Relaxed point defects in AcOCl (P4/nmm)

Each is one defect in a periodic cell, named by the atoms that it adds and removes. Nearby atoms may have rearranged, and its site needn't be the most stable one. Unless it was free, the lattice is the bulk crystal's, which may come from another functional.

One O vacancy (Ac16Cl16O15, charge +2), relaxed in r2SCAN:
47
Lattice="0 8.5168 -7.1384 8.5168 0 -7.1384 -8.5168 0 -7.1384" pbc="T T T"
Cl -1.098 7.46 -18.771
Cl 1.075 5.355 -16.921
Ac -5.324 7.256 -15.683
Ac 3.194 7.489 -15.568
Ac -1.061 3.183 -15.531
Ac -1.068 7.462 -15.532
O 1.167 3.09 -14.279
O -3.19 3.197 -14.279
O -1.065 5.323 -14.279
O 3.194 5.337 -14.327
O 1.061 7.448 -14.279
O 5.326 7.448 -14.279
O -7.353 7.551 -14.279
O -3.296 7.554 -14.279
O -1.08 1.064 -14.231
Ac -3.205 5.325 -13.026
Ac 1.075 5.319 -13.028
Ac 5.313 5.319 -13.027
Ac 0.869 1.063 -12.875
Cl 3.193 3.032 -11.728
Cl -5.324 3.253 -11.693
Cl 3.193 7.39 -11.693
Cl -5.323 7.615 -11.731
Cl -1.096 3.183 -11.637
Cl -1.032 7.462 -11.637
Cl 1.074 5.288 -9.788
Cl 5.311 5.288 -9.783
Cl -3.201 5.354 -9.787
Cl -3.356 1.063 -9.691
Cl 1.005 1.065 -9.728
Cl 5.383 1.064 -9.727
Ac -5.323 3.388 -8.544
Ac -1.069 3.183 -8.394
Ac 3.194 3.155 -8.428
Ac -1.062 7.462 -8.394
O 3.194 5.307 -7.189
O -1.05 1.064 -7.093
O 3.194 1.063 -7.141
O -3.294 3.092 -7.141
O 1.06 3.197 -7.141
O -1.064 5.323 -7.141
Ac 1.102 1.065 -5.853
Ac 5.285 1.064 -5.853
Ac 1.075 5.325 -5.887
Ac -2.999 1.065 -5.737
Cl -1.033 3.184 -4.494
Cl 1.226 1.063 -2.552

One O vacancy (Ac16Cl16O15), relaxed in r2SCAN:
47
Lattice="0 8.5168 -7.1384 8.5168 0 -7.1384 -8.5168 0 -7.1384" pbc="T T T"
Cl -1.067 7.438 -18.792
Cl 1.05 5.33 -16.909
Ac -5.325 7.411 -15.577
Ac -1.056 3.194 -15.545
Ac 3.193 7.45 -15.547
Ac -1.071 7.451 -15.545
O 1.078 3.181 -14.279
O -1.065 5.322 -14.279
O 3.195 5.322 -14.279
O -7.438 7.465 -14.279
O -3.206 7.463 -14.28
O 1.064 7.45 -14.279
O 5.323 7.451 -14.279
Ac 1.023 1.062 -12.981
Ac -3.194 5.329 -13.012
Ac 1.063 5.315 -13.014
Ac 5.325 5.318 -13.012
Cl -5.324 3.197 -11.658
Cl 3.193 3.176 -11.661
Cl 3.194 7.446 -11.658
Cl -5.324 7.47 -11.661
Cl -1.071 3.208 -11.649
Cl -1.058 7.438 -11.65
Cl -3.212 1.063 -9.759
Cl 1.06 1.064 -9.762
Cl 5.327 1.063 -9.762
Cl -3.179 5.324 -9.767
Cl 1.049 5.319 -9.766
Cl 5.34 5.315 -9.77
Ac -5.322 3.234 -8.44
Ac -1.071 3.194 -8.408
Ac 3.194 3.194 -8.408
Ac -1.06 7.45 -8.408
O -1.065 1.065 -7.142
O 3.194 1.064 -7.141
O 7.452 1.062 -7.142
O -3.21 3.178 -7.141
O 1.064 3.194 -7.141
O 5.325 3.194 -7.141
O -1.064 5.322 -7.141
O 3.192 5.322 -7.141
Ac 1.063 1.064 -5.874
Ac 5.324 1.064 -5.874
Ac 1.063 5.327 -5.872
Ac -3.154 1.066 -5.843
Cl -1.064 3.205 -4.514
Cl 1.083 1.063 -2.621

One O vacancy (Ac16Cl16O15, charge +1, atomic moments summing to 0.3 μB), relaxed in r2SCAN:
47
Lattice="0 8.5168 -7.1384 8.5168 0 -7.1384 -8.5168 0 -7.1384" pbc="T T T"
Cl -1.072 7.45 -18.791
Cl 1.069 5.323 -16.918
Ac -5.325 7.343 -15.617
Ac 3.193 7.462 -15.566
Ac -1.063 3.182 -15.545
Ac -1.067 7.447 -15.546
O -1.068 1.056 -14.26
O 1.108 3.141 -14.286
O -1.065 5.315 -14.285
O 3.194 5.319 -14.311
O 1.064 7.444 -14.285
O 5.323 7.444 -14.286
O -7.408 7.489 -14.286
O -3.239 7.488 -14.286
Ac 0.965 1.056 -12.956
Ac -3.198 5.316 -13.025
Ac 1.068 5.313 -13.026
Ac 5.319 5.314 -13.025
Cl 3.193 3.111 -11.703
Cl -5.324 3.213 -11.671
Cl -1.072 3.182 -11.652
Cl 3.193 7.417 -11.673
Cl -5.324 7.522 -11.705
Cl -1.057 7.45 -11.653
Cl 1.037 1.057 -9.761
Cl 5.35 1.057 -9.76
Cl -3.199 5.321 -9.78
Cl 1.069 5.307 -9.78
Cl 5.319 5.306 -9.78
Cl -3.27 1.057 -9.729
Ac -5.323 3.285 -8.475
Ac -1.066 3.182 -8.408
Ac 3.193 3.168 -8.426
Ac -1.064 7.447 -8.408
O 3.193 5.312 -7.172
O -1.062 1.057 -7.122
O 3.194 1.056 -7.147
O -3.239 3.141 -7.147
O 1.064 3.186 -7.147
O 5.323 3.186 -7.147
O -1.065 5.315 -7.147
Ac 1.082 1.057 -5.868
Ac 5.305 1.057 -5.867
Ac 1.067 5.315 -5.885
Ac -3.095 1.058 -5.818
Cl -1.059 3.181 -4.513
Cl 1.14 1.057 -2.591
